Relaxed point defects in AgIn3As2S2 (P-4m2)

Each is one defect in a periodic cell, named by the atoms that it adds and removes. Nearby atoms may have rearranged, and its site needn't be the most stable one. Unless it was free, the lattice is the bulk crystal's, which may come from another functional.

One S vacancy (Ag8As16In24S15, charge +2), relaxed in r2SCAN+rVV10:
63
Lattice="-8.4099 -8.4099 0 8.4099 -8.4099 0 0 -8.4099 11.8305" pbc="T T T"
Ag 0.012 -8.861 0.463
Ag 0.007 -3.748 0.472
S -2.073 -12.61 1.427
S 2.07 -12.612 1.414
S -6.34 -8.411 1.412
S -2.177 -8.392 1.431
S 2.196 -8.395 1.43
S 6.345 -8.411 1.423
S -2.184 -4.217 1.431
S 2.194 -4.217 1.43
In -2.122 -14.717 2.799
In 2.112 -14.718 2.788
In -6.311 -10.497 2.812
In -2.106 -10.521 2.818
In 2.098 -10.526 2.812
In 6.305 -10.497 2.817
In 2.097 -6.306 2.844
In -2.104 -6.304 2.854
As -0.002 -14.717 4.31
As -4.21 -10.503 4.339
As 4.2 -10.511 4.337
As 0 -18.912 4.356
As -4.201 -14.714 4.366
As 4.187 -14.714 4.363
As -0.001 -10.523 4.357
As -0.001 -6.305 4.371
In -0.005 -21.005 5.901
In -0.008 -16.777 5.866
In -0.004 -12.659 5.868
In -4.232 -12.59 5.879
In 4.218 -12.594 5.882
In -4.199 -8.421 5.888
In -0.009 -8.426 5.898
In 4.171 -8.427 5.882
As -2.106 -16.875 7.439
As -2.101 -12.561 7.441
As 2.082 -16.865 7.456
As -6.32 -12.613 7.457
As 2.092 -12.566 7.451
As 6.311 -12.612 7.458
As -2.1 -8.412 7.457
As 2.084 -8.41 7.458
In -2.668 -14.72 8.68
In 2.675 -14.715 8.695
In -2.131 -18.952 9.033
In 2.125 -18.955 9.033
In -6.438 -14.716 8.988
In 6.441 -14.716 8.986
In -2.129 -10.482 9.031
In 2.123 -10.48 9.03
S -4.208 -18.916 10.418
S 4.205 -18.927 10.419
S -0.003 -18.844 10.37
S -4.359 -14.72 10.421
S 4.37 -14.718 10.433
S -0.003 -10.598 10.368
S 0.002 -23.126 10.486
Ag -4.125 -21.007 11.814
Ag 4.148 -21.019 11.823
Ag -0.002 -20.939 11.785
Ag -4.257 -16.828 11.829
Ag 4.288 -16.839 11.816
Ag 0.003 -8.501 11.775

One S vacancy (Ag8As16In24S15, charge -2), loosely relaxed in r2SCAN+rVV10:
63
Lattice="-8.4099 -8.4099 0 8.4099 -8.4099 0 0 -8.4099 11.8305" pbc="T T T"
Ag -4.252 -12.579 0.038
Ag 4.158 -8.446 0.04
Ag 4.256 -12.585 0.057
Ag -4.16 -8.436 0.051
S -1.95 -8.374 1.342
S 1.931 -8.409 1.303
S -1.946 -4.233 1.343
S 1.933 -4.199 1.302
S -2.096 -12.579 1.431
S 2.071 -12.606 1.399
S -6.34 -8.414 1.402
S 6.316 -8.437 1.43
In 2.092 -6.303 2.701
In -2.087 -14.713 2.818
In 2.078 -14.714 2.797
In 6.342 -10.557 2.816
In -6.324 -10.535 2.775
In -2.066 -10.457 2.816
In 2.088 -10.484 2.772
In -2.087 -6.303 2.786
As -4.24 -14.715 4.305
As 4.209 -14.715 4.328
As -4.211 -10.485 4.345
As 4.197 -10.533 4.345
As 0.025 -6.302 4.335
As 0.016 -18.879 4.394
As 0.003 -14.714 4.381
As 0.019 -10.546 4.393
In -4.157 -16.811 5.915
In -8.403 -12.605 5.899
In -4.155 -12.618 5.911
In 4.146 -12.636 5.95
In 0.009 -8.41 5.897
In -0.006 -16.791 6.021
In 4.145 -16.791 5.953
In -0.007 -12.634 6.021
As -6.302 -12.607 7.458
As 6.313 -12.613 7.457
As -2.096 -8.42 7.456
As 2.107 -8.42 7.46
As -2.126 -16.647 7.56
As 2.101 -16.638 7.594
As -2.127 -12.793 7.56
As 2.1 -12.802 7.592
In -2.105 -18.853 8.936
In -2.106 -10.59 8.938
In 2.103 -18.857 8.95
In -6.326 -14.718 9.024
In 6.354 -14.724 9.026
In 2.104 -10.583 8.95
In -1.946 -14.722 9.58
In 1.955 -14.725 9.643
S 0.011 -23.127 10.443
S -4.199 -18.916 10.37
S 4.209 -18.926 10.371
S -0.006 -18.684 10.389
S -0.005 -10.752 10.389
S -4.362 -14.714 10.495
S 4.379 -14.718 10.495
Ag -0.011 -16.133 11.277
Ag -0.005 -13.307 11.276
Ag -0.025 -20.873 11.718
Ag -0.023 -8.563 11.716

One S vacancy (Ag8As16In24S15, charge -1, atomic moments summing to 0.6 μB), relaxed in r2SCAN+rVV10:
63
Lattice="-8.4099 -8.4099 0 8.4099 -8.4099 0 0 -8.4099 11.8305" pbc="T T T"
Ag -4.25 -12.58 0.067
Ag 4.253 -12.586 0.071
Ag -4.16 -8.435 0.067
Ag 4.159 -8.444 0.067
S -1.937 -8.36 1.319
S 1.922 -8.392 1.305
S -1.935 -4.248 1.32
S 1.924 -4.218 1.306
S -2.09 -12.583 1.426
S 2.072 -12.597 1.402
S -6.338 -8.423 1.404
S 6.321 -8.434 1.425
In 2.081 -6.304 2.728
In -2.086 -14.714 2.814
In 2.081 -14.715 2.799
In 6.345 -10.563 2.794
In -6.328 -10.543 2.785
In -2.063 -10.453 2.795
In 2.079 -10.477 2.783
In -2.08 -6.304 2.783
As -4.233 -14.714 4.307
As 4.213 -14.715 4.325
As -4.203 -10.483 4.345
As 4.206 -10.533 4.344
As 0.009 -18.898 4.394
As 0.004 -14.716 4.378
As 0.009 -10.53 4.394
As 0.015 -6.303 4.353
In -4.167 -16.805 5.918
In -8.406 -12.614 5.92
In -4.166 -12.623 5.915
In 4.16 -12.641 5.949
In 0.004 -8.402 5.917
In -0.004 -16.799 5.997
In 4.157 -16.785 5.953
In -0.003 -12.631 5.996
As -6.298 -12.605 7.47
As 6.308 -12.614 7.476
As -2.101 -8.417 7.475
As 2.11 -8.422 7.471
As -2.11 -16.688 7.553
As 2.091 -16.672 7.581
As -2.109 -12.753 7.552
As 2.093 -12.766 7.578
In -2.106 -18.871 8.97
In 2.106 -18.871 8.976
In -6.298 -14.719 9.028
In 6.311 -14.723 9.043
In -2.106 -10.572 8.969
In 2.105 -10.568 8.974
In -1.931 -14.722 9.464
In 1.921 -14.721 9.507
S 0.009 -23.127 10.433
S -4.201 -18.918 10.391
S 4.209 -18.924 10.391
S -0.002 -18.683 10.408
S -0.002 -10.752 10.406
S -4.285 -14.715 10.484
S 4.29 -14.716 10.496
Ag -0.013 -16.127 11.272
Ag -0.01 -13.309 11.271
Ag -0.016 -20.885 11.715
Ag -0.015 -8.551 11.715

One As vacancy (Ag8As15In24S16, charge -3), relaxed in r2SCAN+rVV10:
63
Lattice="-8.4099 -8.4099 0 8.4099 -8.4099 0 0 -8.4099 11.8305" pbc="T T T"
Ag -4.224 -8.438 0.039
Ag -0.025 -12.592 0.111
Ag -8.311 -8.471 0.074
Ag 4.141 -8.412 0.062
Ag -4.184 -12.697 0.168
S 6.303 -8.564 1.344
S 2.178 -12.437 1.355
S -2.087 -8.451 1.465
S 2.051 -8.337 1.478
S -2.09 -4.263 1.461
S 2.059 -4.143 1.488
S -2.085 -12.71 1.565
S -6.283 -8.287 1.552
In 6.339 -10.556 2.833
In 2.074 -10.457 2.849
In 1.507 -14.417 2.944
In -2.065 -10.567 2.86
In -6.336 -10.418 2.86
In -2.205 -6.354 2.899
In 2.188 -6.245 2.928
In -1.482 -14.988 2.953
As -3.965 -14.744 4.254
As 3.966 -14.696 4.256
As -0.014 -18.726 4.444
As -4.2 -10.511 4.383
As 4.212 -10.507 4.38
As -0.014 -6.294 4.375
As 0.015 -10.691 4.455
In -0.327 -16.215 5.649
In 0.283 -13.194 5.672
In 0.035 -20.936 5.905
In -4.214 -16.771 5.907
In 4.067 -16.756 5.889
In -4.082 -12.684 5.875
In 4.214 -12.664 5.891
In -0.048 -8.466 5.898
As 1.866 -16.79 7.326
As -1.897 -12.656 7.343
As -6.233 -12.627 7.423
As -2.183 -8.4 7.423
As -2.147 -16.847 7.512
As 2.141 -12.612 7.491
As 6.332 -12.623 7.463
As 2.069 -8.404 7.461
In 2.086 -18.872 8.903
In -2.086 -10.558 8.904
In -2.125 -18.941 9.041
In 2.124 -14.765 8.96
In -6.324 -14.702 9.008
In -2.134 -14.691 8.964
In 6.324 -14.735 9.012
In 2.122 -10.516 9.017
S 4.207 -18.87 10.294
S 0.003 -23.128 10.432
S 0.018 -18.962 10.375
S -4.218 -14.717 10.411
S -0.002 -14.725 10.372
S 4.214 -14.729 10.403
S -0.011 -10.512 10.365
S -4.208 -18.99 10.473
Ag -0.012 -16.839 11.796
Ag -0.002 -12.631 11.81
Ag -4.12 -12.546 11.756

One As vacancy (Ag8As15In24S16, charge +1), relaxed in r2SCAN+rVV10:
63
Lattice="-8.4099 -8.4099 0 8.4099 -8.4099 0 0 -8.4099 11.8305" pbc="T T T"
Ag 4.14 -12.618 0.094
Ag -4.271 -8.407 0.092
Ag 0.007 -8.355 0.063
Ag 0.007 -4.263 0.056
S -2.062 -12.597 1.36
S 6.346 -8.427 1.361
S 2.011 -12.64 1.465
S -6.402 -8.383 1.465
S -2.119 -8.418 1.457
S 2.121 -8.417 1.466
S -2.116 -4.194 1.457
S 2.12 -4.196 1.465
In -2.522 -14.716 2.494
In 2.332 -14.716 2.747
In -2.079 -6.305 2.833
In -6.344 -10.518 2.877
In -2.072 -10.52 2.854
In 2.069 -10.505 2.878
In 6.339 -10.502 2.856
In 2.054 -6.306 2.857
As -0.005 -18.669 4.436
As -4.215 -14.72 4.413
As -0.006 -10.762 4.432
As -4.197 -10.507 4.353
As 4.214 -10.521 4.354
As -0.017 -6.305 4.436
As 4.244 -14.719 4.455
In 0.028 -16.282 5.789
In 0.029 -13.144 5.793
In -0.004 -20.897 5.922
In -4.146 -16.865 5.948
In -4.149 -12.574 5.944
In -0.004 -8.533 5.916
In 4.182 -16.863 5.975
In 4.181 -12.576 5.973
As -2.014 -16.771 7.434
As -2.019 -12.67 7.433
As -6.29 -12.604 7.443
As 2.119 -8.421 7.44
As 2.048 -16.791 7.45
As 2.05 -12.647 7.452
As 6.313 -12.598 7.481
As -2.094 -8.429 7.479
In -2.057 -18.882 8.987
In 2.093 -18.913 8.989
In -6.281 -14.719 8.977
In -2.14 -14.721 9.043
In 2.142 -14.719 9.036
In 6.313 -14.719 9.007
In -2.059 -10.556 8.982
In 2.091 -10.522 8.985
S 0.025 -23.129 10.361
S 4.219 -19.002 10.368
S 0.02 -18.859 10.414
S -4.193 -18.84 10.364
S -4.232 -14.717 10.444
S 0.004 -14.719 10.399
S 4.24 -14.714 10.446
S 0.018 -10.578 10.41
Ag 0.03 -21.002 11.695
Ag 0.025 -8.438 11.694
Ag -4.228 -20.936 11.772
Ag 4.181 -16.901 11.767

One As vacancy (Ag8As15In24S16, charge -1), relaxed in r2SCAN+rVV10:
63
Lattice="-8.4099 -8.4099 0 8.4099 -8.4099 0 0 -8.4099 11.8305" pbc="T T T"
Ag -0.019 -12.573 0.005
Ag 4.116 -8.453 0.01
Ag 0.005 -8.42 0.004
Ag 0.009 -4.192 0.001
Ag 4.125 -4.165 0.016
Ag -0.032 -0.042 0.009
Ag 4.239 -12.585 0.066
Ag -4.179 -8.439 0.066
S -2.142 -12.563 1.381
S 2.093 -12.58 1.41
S 6.258 -8.46 1.383
S -6.325 -8.445 1.407
S -2.077 -8.42 1.488
S 2.064 -8.422 1.502
S -2.073 -4.196 1.49
S 2.067 -4.19 1.501
In -1.503 -14.716 2.65
In 1.493 -14.718 2.707
In -6.342 -10.479 2.878
In -2.059 -10.545 2.861
In 2.067 -10.544 2.879
In 6.349 -10.478 2.861
In -2.22 -6.308 2.881
In 2.249 -6.306 2.891
As -3.852 -14.717 4.231
As 3.874 -14.718 4.228
As -4.194 -10.509 4.374
As 4.214 -10.513 4.375
As 0.009 -6.306 4.363
As 0 -18.63 4.476
As -0.001 -10.806 4.478
In -0.002 -20.924 5.892
In -4.13 -16.763 5.869
In 4.143 -16.761 5.871
In 0.01 -16.254 5.947
In -4.132 -12.669 5.864
In 4.143 -12.672 5.867
In 0 -8.511 5.889
In 0.01 -13.177 5.956
As -6.273 -12.641 7.406
As 6.28 -12.636 7.418
As -2.128 -8.388 7.417
As 2.137 -8.39 7.407
As -2.078 -16.788 7.488
As 2.092 -16.801 7.487
As -2.082 -12.646 7.489
As 2.097 -12.64 7.491
In -2.095 -18.935 8.96
In 2.116 -18.947 8.958
In -6.311 -14.719 8.995
In 6.324 -14.717 9.004
In -2.096 -10.497 8.96
In 2.119 -10.493 8.961
In -2.157 -14.718 9.068
In 2.158 -14.723 9.057
S 0.013 -18.914 10.348
S 0.013 -10.518 10.347
S 0.009 -23.127 10.402
S -4.192 -18.903 10.375
S 4.215 -18.943 10.372
S 0.005 -14.717 10.411
S -4.251 -14.717 10.46
S 4.255 -14.718 10.455

One In vacancy (Ag8As16In23S16, charge -3), loosely relaxed in r2SCAN+rVV10:
63
Lattice="-8.4099 -8.4099 0 8.4099 -8.4099 0 0 -8.4099 11.8305" pbc="T T T"
Ag -0.001 -12.631 0.013
Ag -0.002 -4.188 0.01
Ag 0.006 -16.822 0.07
S -2.087 -8.409 1.432
S 2.085 -8.41 1.434
S -2.113 -12.617 1.455
S 2.107 -12.619 1.456
S -6.283 -8.411 1.469
S 6.291 -8.408 1.471
S -2.109 -4.197 1.457
S 2.104 -4.2 1.456
In -2.127 -6.31 2.848
In -1.951 -14.707 2.917
In 1.959 -14.71 2.916
In -6.453 -10.516 2.919
In -2.126 -10.505 2.85
In 2.133 -10.507 2.853
In 6.461 -10.513 2.92
In 2.135 -6.311 2.853
As -4.157 -14.74 4.37
As 4.167 -14.738 4.366
As -4.243 -10.495 4.367
As 0.002 -10.535 4.37
As 4.252 -10.49 4.37
As 0.002 -6.287 4.368
As 0.007 -18.598 4.6
As 0.007 -15.044 4.592
In -0.006 -20.895 5.832
In -0.007 -12.749 5.832
In -4.211 -12.618 5.909
In 4.201 -12.616 5.907
In -0.002 -8.411 5.919
In -4.006 -16.82 6.011
In 3.999 -16.821 6
As -1.676 -16.822 7.245
As 1.66 -16.821 7.214
As -2.161 -8.415 7.427
As 2.155 -8.411 7.435
As -6.329 -12.593 7.457
As -2.093 -12.649 7.459
As 2.082 -12.641 7.454
As 6.319 -12.591 7.459
In -2.086 -18.788 8.906
In 2.073 -18.782 8.892
In -2.086 -14.862 8.912
In 2.072 -14.861 8.894
In -6.306 -14.706 8.978
In 6.3 -14.711 8.973
In -2.111 -10.53 8.971
In 2.105 -10.528 8.974
S 4.177 -18.913 10.349
S 4.178 -14.731 10.349
S -0.003 -23.151 10.382
S 0 -18.962 10.375
S -4.189 -18.925 10.358
S -4.191 -14.718 10.36
S 0 -14.681 10.378
S -0.002 -10.489 10.378
Ag -4.202 -16.823 11.818
Ag 0.006 -16.822 11.754
Ag 4.217 -16.822 11.829
Ag -4.2 -12.608 11.818
Ag 4.203 -12.626 11.816

One interstitial S atom (Ag8As16In24S17, charge -2), loosely relaxed in r2SCAN+rVV10:
65
Lattice="-8.4099 -8.4099 0 8.4099 -8.4099 0 0 -8.4099 11.8305" pbc="T T T"
Ag -4.187 -12.618 0.001
Ag 4.188 -8.435 0.035
Ag -4.081 -4.211 0.005
Ag -4.087 -8.45 0.068
Ag 0.052 -4.059 0.066
Ag 0.051 -0.326 0.102
Ag 0.039 -12.246 0.218
S 0.045 -14.774 0.756
S 2.07 -8.346 1.447
S -2.199 -12.387 1.509
S 2.289 -12.392 1.494
S -6.132 -8.732 1.49
S 6.205 -8.726 1.482
S -1.986 -8.342 1.453
S -2.039 -4.277 1.493
S 2.127 -4.286 1.476
In -1.793 -14.781 2.509
In 1.856 -14.776 2.514
In -6.255 -10.677 2.948
In -2.122 -10.376 2.887
In 2.124 -10.391 2.874
In -2.123 -6.326 2.928
In 2.169 -6.328 2.921
In 6.263 -10.662 2.955
As -3.964 -14.724 4.197
As 4.013 -14.72 4.203
As 0.008 -18.987 4.442
As 0.025 -14.735 4.438
As 0.007 -10.513 4.411
As 0.026 -6.311 4.422
As -4.164 -10.463 4.459
As 4.165 -10.452 4.455
In -4.05 -12.659 5.797
In 4.077 -12.645 5.794
In 0.009 -16.839 5.945
In -4.121 -16.707 5.905
In 4.134 -16.715 5.901
In 0.019 -21.067 6.042
In 0.007 -12.636 5.96
In 0.021 -8.415 5.954
As -6.128 -12.676 7.347
As 6.16 -12.671 7.333
As -2.139 -8.434 7.433
As -2.079 -16.855 7.524
As 2.1 -16.852 7.521
As -2.084 -12.672 7.514
As 2.109 -12.67 7.502
As 2.163 -8.419 7.456
In 6.221 -14.748 8.944
In -2.094 -19.045 8.953
In 2.146 -19.041 8.952
In -6.249 -14.737 8.982
In -2.147 -10.533 8.975
In 2.192 -10.535 8.973
In -2.09 -14.764 9.072
In 2.083 -14.759 9.061
S -0.025 -22.254 9.587
S 0.027 -18.822 10.316
S 0.021 -10.512 10.284
S -4.159 -18.93 10.393
S 4.206 -18.939 10.396
S 4.192 -14.744 10.442
S -4.194 -14.754 10.456
S 0.001 -14.6 10.455
Ag 0.056 -16.758 11.744

One interstitial S atom (Ag8As16In24S17, charge -1, atomic moments summing to 0.8 μB), loosely relaxed in r2SCAN+rVV10:
65
Lattice="-8.4099 -8.4099 0 8.4099 -8.4099 0 0 -8.4099 11.8305" pbc="T T T"
Ag -4.174 -12.622 0.019
Ag -4.082 -8.442 0.028
Ag 4.163 -8.441 0.01
Ag -4.143 -4.219 0.035
Ag 0.038 -4.075 0.072
Ag 0.039 -0.435 0.319
S 0.053 -14.859 0.815
S 2.188 -12.406 1.449
S -1.998 -8.336 1.434
S 2.074 -8.337 1.437
S -2.125 -12.411 1.452
S -6.11 -8.688 1.494
S 6.177 -8.675 1.488
S -2.063 -4.263 1.476
S 2.131 -4.273 1.462
In -1.839 -14.744 2.586
In 1.905 -14.748 2.594
In -2.088 -10.386 2.849
In -6.258 -10.67 2.935
In 6.287 -10.654 2.944
In 2.109 -10.389 2.851
In -2.112 -6.318 2.909
In 2.164 -6.317 2.908
As -3.999 -14.717 4.228
As 4.052 -14.712 4.232
As 0.017 -18.966 4.432
As -4.143 -10.469 4.412
As 0.012 -10.503 4.404
As 4.167 -10.463 4.416
As 0.026 -6.302 4.409
As 0.026 -14.725 4.452
In -4.059 -12.637 5.806
In 4.095 -12.627 5.809
In -4.128 -16.735 5.9
In 4.144 -16.741 5.892
In 0.015 -8.404 5.944
In 0.018 -21.053 6.016
In 0.01 -16.833 5.956
In 0.009 -12.615 5.962
As 6.182 -12.642 7.348
As -6.146 -12.642 7.351
As -2.136 -8.429 7.435
As 2.155 -8.421 7.45
As 2.106 -16.85 7.518
As -2.082 -16.847 7.522
As -2.084 -12.646 7.508
As 2.112 -12.645 7.498
In -6.193 -14.72 8.945
In 6.187 -14.731 8.929
In -2.095 -19.019 8.977
In 2.14 -19.017 8.976
In 2.085 -14.743 9.043
In -2.142 -10.52 8.991
In 2.179 -10.522 8.992
In -2.081 -14.743 9.052
S -0.01 -22.304 9.627
S 0.018 -10.495 10.321
S -4.167 -18.937 10.406
S 0.024 -18.853 10.375
S 4.209 -18.949 10.408
S -4.179 -14.736 10.449
S 4.187 -14.734 10.439
S 0.006 -14.603 10.44
Ag 0.055 -16.747 11.742
Ag 0.045 -20.944 11.825

One interstitial As atom (Ag8As17In24S16, charge +1), loosely relaxed in r2SCAN+rVV10:
65
Lattice="-8.4099 -8.4099 0 8.4099 -8.4099 0 0 -8.4099 11.8305" pbc="T T T"
Ag -4.139 -8.457 0.003
Ag 0.025 -8.415 0.037
Ag -4.132 -4.163 -0.001
Ag 0.028 -4.204 0.045
Ag -0.014 -12.176 0.313
Ag -0.008 -0.428 0.293
As -0.09 -14.714 0.748
S 2.212 -12.399 1.427
S -6.203 -8.622 1.431
S 2.126 -8.354 1.419
S -2.077 -8.347 1.435
S -2.078 -4.268 1.436
S 2.131 -4.255 1.419
S -2.205 -12.408 1.488
S 6.214 -8.614 1.49
In 2.053 -14.712 2.619
In -2.156 -14.715 2.737
In 2.074 -6.304 2.84
In -6.267 -10.651 2.884
In 6.289 -10.669 2.901
In -2.122 -10.354 2.902
In 2.145 -10.37 2.88
In -2.13 -6.307 2.875
As -4.208 -14.715 4.34
As -0.012 -14.715 4.279
As 4.1 -14.717 4.288
As 0.015 -18.968 4.387
As -4.201 -10.517 4.44
As 0.018 -10.469 4.383
As 4.209 -10.503 4.438
As -0.013 -6.307 4.388
In -4.171 -16.79 5.936
In 0.002 -16.812 5.859
In 4.155 -16.778 5.907
In 4.152 -12.653 5.9
In -4.175 -12.641 5.937
In -0.001 -12.62 5.864
In 0.011 -8.387 5.95
In -8.405 -12.641 5.955
As -2.068 -16.795 7.462
As 2.072 -16.808 7.464
As -6.291 -12.625 7.49
As -2.072 -12.641 7.465
As 2.072 -12.63 7.463
As 6.277 -12.629 7.45
As -2.126 -8.395 7.451
As 2.123 -8.403 7.487
In -2.129 -18.92 8.962
In 2.116 -18.912 8.996
In -6.118 -14.72 9.005
In -2.048 -14.721 9.035
In 2.045 -14.72 9.012
In 6.137 -14.716 8.979
In -2.127 -10.515 8.965
In 2.12 -10.526 8.993
S 0.001 -23.14 10.317
S -4.197 -18.924 10.372
S -0.014 -18.875 10.359
S 4.212 -18.922 10.372
S 4.138 -14.725 10.435
S -0.011 -10.568 10.359
S -4.123 -14.721 10.472
S 0.007 -14.718 10.453
Ag 4.215 -16.847 11.813
Ag 4.212 -12.6 11.802

One interstitial As atom (Ag8As17In24S16, charge +3), relaxed in r2SCAN+rVV10:
65
Lattice="-8.4099 -8.4099 0 8.4099 -8.4099 0 0 -8.4099 11.8305" pbc="T T T"
Ag 0.014 -8.408 0.042
S -2.107 -12.524 1.344
S 2.083 -12.526 1.349
S -2.102 -4.299 1.343
S 2.082 -4.296 1.35
S -2.138 -8.413 1.414
S 2.133 -8.412 1.425
S -6.246 -8.411 1.5
S 6.253 -8.412 1.531
As 0.009 -16.824 2.683
In 2.267 -14.463 2.849
In -6.137 -10.769 2.848
In -2.071 -10.485 2.803
In 2.086 -10.488 2.81
In -2.076 -6.34 2.801
In 2.089 -6.336 2.808
In -2.249 -14.452 2.859
In 6.158 -10.782 2.859
As 0.008 -18.947 4.269
As 0.007 -14.697 4.273
As -4.271 -14.71 4.407
As 4.284 -14.71 4.405
As -4.121 -10.528 4.408
As 0.006 -10.516 4.361
As 4.137 -10.527 4.409
As 0.005 -6.307 4.356
In -4.189 -16.822 5.94
In 4.193 -16.823 5.933
In 0.002 -8.41 5.923
In -0.004 -16.824 5.995
In -4.214 -12.62 5.972
In 4.196 -12.62 5.97
In -0.008 -12.528 6.008
In -0.009 -4.299 6.006
As -2.099 -8.412 7.448
As -2.117 -16.822 7.497
As 2.117 -16.821 7.482
As -6.313 -12.6 7.503
As -2.112 -12.643 7.507
As 2.098 -12.634 7.503
As 6.297 -12.591 7.504
As 2.104 -8.412 7.455
In 2.089 -18.911 9.045
In -6.317 -14.737 9.007
In 2.086 -14.732 9.044
In 6.305 -14.737 8.997
In -2.108 -10.496 8.999
In 2.097 -10.497 9.006
In -2.097 -18.913 9.057
In -2.097 -14.731 9.06
S -0.006 -23.158 10.403
S -4.229 -18.946 10.406
S 0 -18.897 10.431
S 4.22 -18.914 10.398
S -4.231 -14.693 10.406
S -0.001 -14.74 10.434
S 4.221 -14.725 10.392
S -0.006 -10.477 10.398
Ag -0.004 -21.041 11.749
Ag -4.106 -16.82 11.691
Ag -0.001 -12.589 11.744
Ag 4.196 -21 11.8
Ag 4.151 -16.817 11.76
Ag 8.402 -16.82 11.826
Ag 4.192 -12.639 11.797

One interstitial As atom (Ag8As17In24S16, charge -1), loosely relaxed in r2SCAN+rVV10:
65
Lattice="-8.4099 -8.4099 0 8.4099 -8.4099 0 0 -8.4099 11.8305" pbc="T T T"
Ag -4.149 -12.538 0.067
Ag 4.267 -12.526 0.07
As -6.777 -7.646 0.48
S 2.057 -12.189 1.269
S 2.165 -8.283 1.363
S 2.075 -4.341 1.355
S -2.093 -12.559 1.512
S -2.081 -4.155 1.523
S -5.273 -8.917 1.62
S -1.814 -8.404 1.575
S 6.007 -8.393 1.638
In 1.998 -14.401 2.434
In -6.297 -10.775 2.835
In 2.063 -10.274 2.817
In -2.144 -14.645 2.937
In -2.123 -6.28 2.895
In 2.067 -6.318 2.857
In -2.152 -10.492 2.951
In 6.258 -10.512 2.971
As 4.02 -14.69 4.176
As 0.086 -14.657 4.269
As 0.04 -18.935 4.39
As -4.269 -14.669 4.44
As 0.014 -10.407 4.418
As 4.105 -10.447 4.425
As -0.006 -6.268 4.426
As -4.266 -10.668 4.489
In 0.038 -16.759 5.84
In 4.087 -16.805 5.751
In 0.022 -12.575 5.847
In 4.109 -12.643 5.809
In -4.268 -16.759 6.002
In -8.311 -12.614 6.029
In -0.003 -8.337 6.03
In -4.305 -12.692 6.151
As 6.237 -12.578 7.315
As -2.066 -16.767 7.401
As 2.093 -16.836 7.444
As -2.045 -12.6 7.422
As -2.238 -8.366 7.365
As 2.079 -12.625 7.452
As 2.08 -8.3 7.635
As -6.351 -12.878 7.77
In 2.087 -18.987 8.943
In -2.123 -18.917 8.879
In 6.096 -14.651 8.856
In -2.148 -10.476 8.91
In -1.944 -14.675 8.958
In 2.076 -14.729 8.974
In 2.093 -10.512 8.976
In -6.32 -14.993 9.706
S -4.168 -18.935 10.33
S -0.05 -18.864 10.292
S 4.203 -18.906 10.34
S -0.074 -10.484 10.33
S -0.401 -23.016 10.37
S 0.064 -14.665 10.425
S 4.122 -14.603 10.377
S -3.884 -14.604 10.47
Ag -3.488 -16.819 11.519
Ag 4.23 -16.767 11.613
Ag 7.686 -16.856 11.691
Ag 0.114 -16.826 11.728
Ag -0.071 -20.944 11.758
Ag -0.062 -12.534 11.82

One interstitial As atom (Ag8As17In24S16, charge -3), loosely relaxed in r2SCAN+rVV10:
65
Lattice="-8.4099 -8.4099 0 8.4099 -8.4099 0 0 -8.4099 11.8305" pbc="T T T"
Ag -4.185 -8.422 0.043
Ag -4.049 -4.155 0.036
Ag -8.317 -8.499 0.076
Ag 0.047 -8.452 0.078
Ag 4.25 -8.436 0.057
As 1.282 -13.888 0.834
S 2.084 -11.749 0.865
S -2.31 -12.322 1.404
S 2.002 -4.316 1.438
S -6.264 -8.752 1.502
S 6.325 -8.622 1.453
S -2.068 -8.377 1.475
S 2.129 -8.288 1.482
S -2.039 -4.249 1.519
In -1.389 -14.61 2.152
In 2.294 -15.026 2.901
In -6.4 -10.751 2.932
In 6.241 -10.585 2.931
In -2.22 -10.404 2.927
In 2.008 -10.352 2.889
In -1.887 -6.328 2.868
In 2.373 -6.277 2.952
As -3.75 -14.714 4.168
As 0.112 -14.836 4.391
As 4.38 -14.782 4.385
As -0.076 -10.516 4.438
As 4.103 -10.488 4.427
As 0.192 -6.331 4.429
As -0.074 -19.046 4.502
As -4.31 -10.631 4.473
In 4.114 -16.891 5.906
In -4.315 -16.662 5.861
In -4.257 -12.827 5.947
In -0.016 -12.71 5.883
In 4.141 -12.642 5.885
In -0.071 -16.883 5.969
In 0.103 -8.407 6.025
In -8.34 -12.715 6.102
As -2.21 -16.834 7.442
As -2.15 -8.459 7.373
As 2.057 -16.862 7.488
As -2.096 -12.676 7.462
As 6.223 -12.681 7.459
As 2.067 -12.636 7.46
As -6.275 -12.883 7.708
As 2.126 -8.166 7.664
In 2.184 -19.022 8.947
In -2.205 -18.943 8.938
In 5.899 -14.829 8.907
In -2.054 -10.531 8.936
In 2.139 -10.445 8.875
In -2.103 -14.765 9.028
In 1.923 -14.743 8.991
In -6.587 -14.716 9.809
S -0.033 -18.752 10.206
S 4.298 -18.881 10.331
S 0.052 -10.503 10.313
S -4.252 -18.914 10.381
S 3.926 -14.767 10.428
S -4.025 -14.702 10.542
S -0.056 -14.741 10.467
S -0.787 -23.265 10.602
Ag -0.729 -20.837 11.251
Ag -0.061 -12.555 11.752
Ag 4.06 -12.628 11.771
